Relaxed structures: Pnma CaTiO3(001) on Pnma LaFeO3(100)

1 cell of CaTiO3(001) on 1 of LaFeO3(100), with [100] along [001]; the film is strained by +2.6% and +1.6% in the plane and −1.5% along its normal. The learned potential PET-MAD placed the film on the substrate, for up to three pairs of terminations. DFT then relaxed up to 6 Å on each side of the interface, with the rest of the substrate held and the rest of the film rigid, and the same atoms of each slab alone.

The interface (14 Ca, 14 Fe, 14 La, 84 O and 14 Ti atoms), relaxed in r2SCAN+rVV10:
140
Lattice="5.5332 0 0 0 7.8196 0 0 0 50.4" pbc="T T F"
O 3.807 0.089 6.759
O 3.803 3.819 6.758
O 0.402 1.957 7.629
La 2.934 5.866 7.589
Fe 5.383 0.086 7.803
La 2.817 1.957 7.811
Fe 5.381 3.827 7.802
O 5.338 5.861 7.795
O 1.54 4.141 8.829
O 1.538 7.588 8.825
O 4.352 0.262 9.397
O 4.351 3.643 9.396
La 0.08 5.864 10.279
O 2.384 1.955 10.421
O 3.104 5.865 10.447
Fe 2.748 0.021 10.459
Fe 2.749 3.89 10.459
La 5.513 1.955 10.663
O 1.223 4.206 11.682
O 1.223 7.522 11.683
O 3.972 0.311 12.023
O 3.972 3.599 12.023
O 0.413 1.955 13.149
La 2.731 5.865 13.061
Fe 0 0 13.227
Fe 0 3.91 13.227
O 5.12 5.865 13.304
La 2.802 1.955 13.392
O 1.561 4.221 14.43
O 1.561 7.508 14.43
O 4.328 0.311 14.795
O 4.328 3.599 14.795
La 0.035 5.865 15.833
O 2.353 1.955 15.921
Fe 2.767 0 15.998
Fe 2.767 3.91 15.998
O 3.18 5.865 16.076
La 5.498 1.955 16.164
O 1.206 4.221 17.202
O 1.206 7.508 17.202
O 3.972 0.311 17.567
O 3.972 3.599 17.567
La 2.731 5.865 18.604
O 0.413 1.955 18.692
Fe 0 0 18.77
Fe 0 3.91 18.77
O 5.12 5.865 18.848
La 2.802 1.955 18.936
O 1.561 4.221 19.974
O 1.561 7.508 19.974
O 4.326 0.328 20.312
O 4.326 3.583 20.313
La 0.037 5.865 21.372
O 2.401 1.956 21.522
Fe 2.782 3.937 21.518
O 3.187 5.865 21.532
Fe 2.782 7.794 21.517
La 5.53 1.956 21.662
O 1.23 4.245 22.717
O 1.231 7.487 22.718
O 4.011 0.202 23.061
O 4.008 3.714 23.068
O 0.349 1.958 24.102
La 2.743 5.864 24.152
La 2.841 1.954 24.33
Fe 0.023 3.923 24.286
Fe 0.019 7.803 24.281
O 5.248 5.867 24.47
O 1.689 3.949 25.396
O 1.676 7.806 25.394
O 4.314 0.361 25.839
O 4.337 3.559 25.855
O 3.035 5.879 26.66
Ca 0.197 1.916 26.864
Ca 5.41 5.838 26.875
Ti 2.816 3.899 26.99
Ti 2.813 7.765 26.978
O 2.561 1.974 27.206
O 1.163 4.262 28.04
O 1.144 7.506 28.02
O 3.92 4.157 28.528
O 3.909 7.615 28.539
O 5.47 1.988 29.185
Ca 2.545 5.843 29.521
Ca 3.056 1.933 29.628
Ti 0.044 3.836 29.562
Ti 0.038 7.746 29.6
O 0.114 5.898 29.964
O 1.648 0.307 30.654
O 1.655 3.618 30.652
O 4.418 0.317 31.135
O 4.423 3.617 31.135
O 2.904 5.864 31.837
Ti 2.803 0 32.211
Ca 0.289 1.954 32.153
Ti 2.802 3.909 32.211
Ca 5.316 5.864 32.269
O 2.701 1.954 32.585
O 1.185 4.203 33.3
O 1.185 7.526 33.298
O 3.952 4.204 33.765
O 3.952 7.524 33.764
O 5.466 1.954 34.479
Ca 2.549 5.864 34.795
Ti 0.036 0 34.853
Ca 3.055 1.954 34.911
Ti 0.035 3.909 34.853
O 0.138 5.864 35.227
O 1.652 0.294 35.941
O 1.653 3.615 35.942
O 4.419 0.294 36.406
O 4.42 3.615 36.407
O 2.904 5.864 37.121
Ca 0.289 1.954 37.437
Ti 2.803 0 37.496
Ti 2.802 3.909 37.495
Ca 5.316 5.864 37.554
O 2.701 1.954 37.869
O 1.185 4.203 38.584
O 1.185 7.526 38.582
O 3.953 4.211 39.055
O 3.954 7.516 39.053
O 5.432 1.951 39.794
Ca 2.522 5.867 40.061
Ti 5.497 0.009 40.161
Ca 3.037 1.959 40.167
Ti 5.496 3.929 40.167
O 0.175 5.862 40.492
O 1.756 0.232 41.113
O 1.755 3.675 41.116
O 4.527 0.178 41.742
O 4.526 3.734 41.743
Ti 2.531 0.04 42.733
Ti 2.53 3.873 42.734
O 2.969 5.867 42.686
Ca 5.374 5.87 42.775
Ca 5.443 1.959 42.963
O 2.983 1.957 43.075
O 1.058 3.973 43.675
O 1.058 7.759 43.674

The strained slab of Pnma CaTiO3(001) alone (14 Ca, 42 O and 14 Ti atoms), relaxed in r2SCAN+rVV10:
70
Lattice="5.5332 0 0 0 7.8196 0 0 0 30.72" pbc="T T F"
O 4.494 0.052 6.54
O 4.496 3.847 6.538
O 2.579 5.861 7.17
Ca 0.111 5.859 7.274
Ca 0.188 1.944 7.449
Ti 3.03 3.943 7.489
Ti 3.028 7.776 7.491
O 2.609 1.951 7.552
O 1.044 4.069 8.462
O 1.039 7.658 8.462
O 3.819 4.141 9.103
O 3.816 7.584 9.105
O 5.385 1.96 9.73
Ca 2.535 5.852 10.045
Ca 3.049 1.944 10.144
Ti 0.08 3.865 10.051
Ti 0.08 7.792 10.065
O 0.143 5.872 10.407
O 1.627 0.299 11.145
O 1.627 3.605 11.143
O 4.397 0.285 11.647
O 4.396 3.622 11.65
O 2.903 5.859 12.337
Ca 0.288 1.949 12.653
Ti 2.801 3.904 12.711
Ti 2.801 7.814 12.712
Ca 5.314 5.859 12.77
O 2.7 1.949 13.086
O 1.184 4.198 13.8
O 1.184 7.521 13.799
O 3.95 4.199 14.266
O 3.951 7.519 14.265
O 5.465 1.949 14.98
Ca 2.548 5.859 15.296
Ca 3.054 1.949 15.412
Ti 0.034 3.904 15.354
Ti 0.035 7.815 15.354
O 0.137 5.859 15.728
O 1.651 0.289 16.442
O 1.652 3.61 16.442
O 4.417 0.289 16.907
O 4.418 3.61 16.908
O 2.903 5.859 17.622
Ca 0.288 1.949 17.938
Ti 2.801 3.904 17.996
Ti 2.801 7.814 17.996
Ca 5.314 5.859 18.054
O 2.7 1.949 18.37
O 1.184 4.198 19.085
O 1.184 7.521 19.083
O 3.952 4.206 19.556
O 3.953 7.511 19.554
O 5.431 1.946 20.294
Ca 2.521 5.862 20.561
Ti 5.495 0.004 20.662
Ca 3.035 1.954 20.668
Ti 5.495 3.924 20.668
O 0.174 5.856 20.992
O 1.755 0.227 21.614
O 1.754 3.67 21.616
O 4.526 0.173 22.243
O 4.524 3.729 22.243
Ti 2.53 0.035 23.234
Ti 2.529 3.868 23.234
O 2.968 5.862 23.186
Ca 5.373 5.865 23.276
Ca 5.442 1.953 23.463
O 2.981 1.952 23.576
O 1.057 3.967 24.176
O 1.057 7.754 24.174

The interface (14 Ca, 14 Fe, 14 La, 84 O and 14 Ti atoms), relaxed in r2SCAN+rVV10:
140
Lattice="5.5332 0 0 0 7.8196 0 0 0 50.4" pbc="T T F"
O 2.05 3.878 6.72
O 3.826 0.021 6.777
O 0.181 1.993 7.713
Fe 0.411 3.865 7.668
O 5.289 5.624 7.668
La 2.92 5.769 7.747
Fe 5.365 0.057 7.789
La 2.816 1.887 7.831
O 1.488 7.561 8.665
O 4.061 3.632 9.18
O 1.283 4.092 9.31
O 4.355 0.176 9.424
O 2.352 1.876 10.437
La 0.024 5.834 10.362
Fe 2.728 3.854 10.534
O 3.069 5.876 10.493
Fe 2.776 0.005 10.559
La 5.479 2.037 10.581
O 1.2 7.496 11.686
O 1.254 4.212 11.829
O 3.972 0.311 12.059
O 3.972 3.599 12.059
La 2.731 5.865 13.097
O 0.413 1.955 13.184
Fe 0 0 13.262
Fe 0 3.91 13.262
O 5.12 5.865 13.34
La 2.802 1.955 13.428
O 1.561 4.221 14.466
O 1.561 7.508 14.466
O 4.328 0.311 14.831
O 4.328 3.599 14.831
La 0.035 5.865 15.868
Fe 2.767 0 16.034
O 2.353 1.955 15.956
Fe 2.767 3.91 16.034
O 3.18 5.865 16.112
La 5.498 1.955 16.2
O 1.206 4.221 17.238
O 1.206 7.508 17.238
O 3.972 0.311 17.602
O 3.972 3.599 17.602
La 2.731 5.865 18.64
O 0.413 1.955 18.728
Fe 0 0 18.806
Fe 0 3.91 18.806
O 5.12 5.865 18.884
La 2.802 1.955 18.972
O 1.561 4.221 20.01
O 1.561 7.508 20.01
O 4.339 0.277 20.363
O 4.34 3.633 20.364
O 2.412 1.955 21.422
Fe 2.774 3.912 21.546
La 0.065 5.865 21.458
Fe 2.775 7.817 21.545
La 5.486 1.955 21.707
O 3.119 5.865 21.694
O 1.207 3.973 22.755
O 1.21 7.758 22.756
O 3.972 0.328 23.11
O 3.968 3.583 23.112
O 5.291 5.866 23.973
La 2.868 5.863 24.204
La 2.613 1.948 24.262
Fe 5.507 3.947 24.327
Fe 5.51 7.779 24.33
O 0.157 1.958 24.539
O 1.607 4.228 25.46
O 1.612 7.524 25.462
O 4.27 4.185 25.886
O 4.277 7.563 25.889
O 2.827 1.979 26.634
Ca 0.189 5.83 26.877
Ca 5.28 1.931 26.963
Ti 2.745 3.898 27.024
Ti 2.751 7.753 27.041
O 2.612 5.883 27.411
O 1.069 3.613 28.05
O 1.099 0.346 28.068
O 3.882 0.329 28.542
O 3.855 3.63 28.563
O 5.384 5.904 29.201
Ca 2.468 1.928 29.555
Ti 5.507 3.828 29.629
Ti 5.511 7.74 29.584
Ca 3.013 5.838 29.725
O 0.074 1.993 30.011
O 1.576 4.224 30.694
O 1.583 7.523 30.689
O 4.344 4.232 31.164
O 4.347 7.523 31.16
O 2.836 1.954 31.872
Ti 2.734 0 32.246
Ti 2.734 3.909 32.247
Ca 0.221 5.864 32.188
Ca 5.247 1.954 32.305
O 2.632 5.864 32.62
O 1.116 0.293 33.335
O 1.116 3.616 33.334
O 3.883 0.294 33.801
O 3.884 3.615 33.8
O 5.397 5.864 34.514
Ca 2.48 1.954 34.83
Ti 5.501 3.91 34.889
Ca 2.987 5.864 34.947
Ti 5.5 7.819 34.889
O 0.069 1.955 35.263
O 1.584 4.204 35.977
O 1.585 7.525 35.977
O 4.35 4.204 36.442
O 4.351 7.525 36.443
O 2.836 1.954 37.157
Ti 2.734 0 37.531
Ti 2.734 3.909 37.531
Ca 0.221 5.864 37.473
Ca 5.247 1.954 37.589
O 2.632 5.864 37.905
O 1.116 0.293 38.62
O 1.116 3.616 38.618
O 3.884 0.302 39.09
O 3.885 3.607 39.089
O 5.363 5.861 39.829
Ca 2.453 1.957 40.096
Ti 5.428 0.019 40.203
Ti 5.428 3.919 40.197
Ca 2.968 5.869 40.203
O 0.106 1.952 40.527
O 1.687 4.142 41.148
O 1.686 7.585 41.151
O 4.458 4.088 41.778
O 4.457 7.644 41.778
O 2.9 1.957 42.721
Ca 5.305 1.96 42.811
Ti 2.463 3.95 42.769
Ti 2.462 7.783 42.769
Ca 5.374 5.868 42.998
O 2.914 5.867 43.111
O 0.99 0.063 43.711
O 0.99 3.849 43.709
